Relaxed surfaces of La2ZnBi4 (P-4m2)

Miller indices refer to the conventional cell with roughly a = 4.6 Å, c = 10.2 Å. A slab's termination, or an adsorbate's site, needn't be the most stable one. Unless it was free, the lattice is the bulk crystal's, which may come from another functional.

A (001) slab with Bi6 beyond the crystal's formula (Bi10La2Zn), relaxed in r2SCAN+rVV10:
13
Lattice="4.5781 0 0 0 4.5781 0 0 0 32.861" pbc="T T F"
Bi 1.874 1.937 8.52
Bi 4.306 4.226 8.508
Bi 1.977 1.937 11.518
Bi 4.243 4.226 11.517
La 1.932 4.226 13.999
Bi 4.224 1.937 14.851
Zn 4.221 4.226 16.43
Bi 1.932 4.226 18.008
La 4.225 1.937 18.864
Bi 1.921 1.937 21.341
Bi 4.191 4.226 21.347
Bi 1.87 1.937 24.339
Bi 4.285 4.226 24.354

A (001) slab with Bi2 beyond the crystal's formula (Bi6La2Zn), relaxed in r2SCAN+rVV10:
9
Lattice="4.5781 0 0 0 4.5781 0 0 0 25.7919" pbc="T T F"
Bi 2.289 2.289 7.676
Bi 0 0 7.976
La 2.289 0 10.523
Bi 0 2.289 11.353
Zn 0 0 12.896
Bi 2.289 0 14.439
La 0 2.289 15.269
Bi 0 0 17.816
Bi 2.289 2.289 18.116

A (001) slab with Bi4Zn2 beyond the crystal's formula (Bi12La4Zn4), relaxed in r2SCAN+rVV10:
20
Lattice="6.4744 0 0 0 6.4744 0 0 0 28.8748" pbc="T T F"
Bi 2.172 1.065 8.079
Bi 4.402 5.309 8.08
Zn 3.281 3.189 9.298
Zn 0.048 6.431 9.298
Bi 4.936 1.606 11.015
Bi 1.631 4.776 11.015
La 1.706 1.532 11.765
La 4.862 4.85 11.752
Bi 0.038 3.199 14.381
Bi 3.279 3.197 14.429
Bi 0.04 6.432 14.429
Bi 3.309 6.403 14.48
La 4.889 1.645 17.098
La 1.592 4.823 17.098
Bi 1.686 1.551 17.758
Bi 4.909 4.803 18.039
Zn 0.005 0.298 19.582
Zn 2.939 3.232 19.582
Bi 5.16 2.325 20.784
Bi 0.912 4.552 20.784
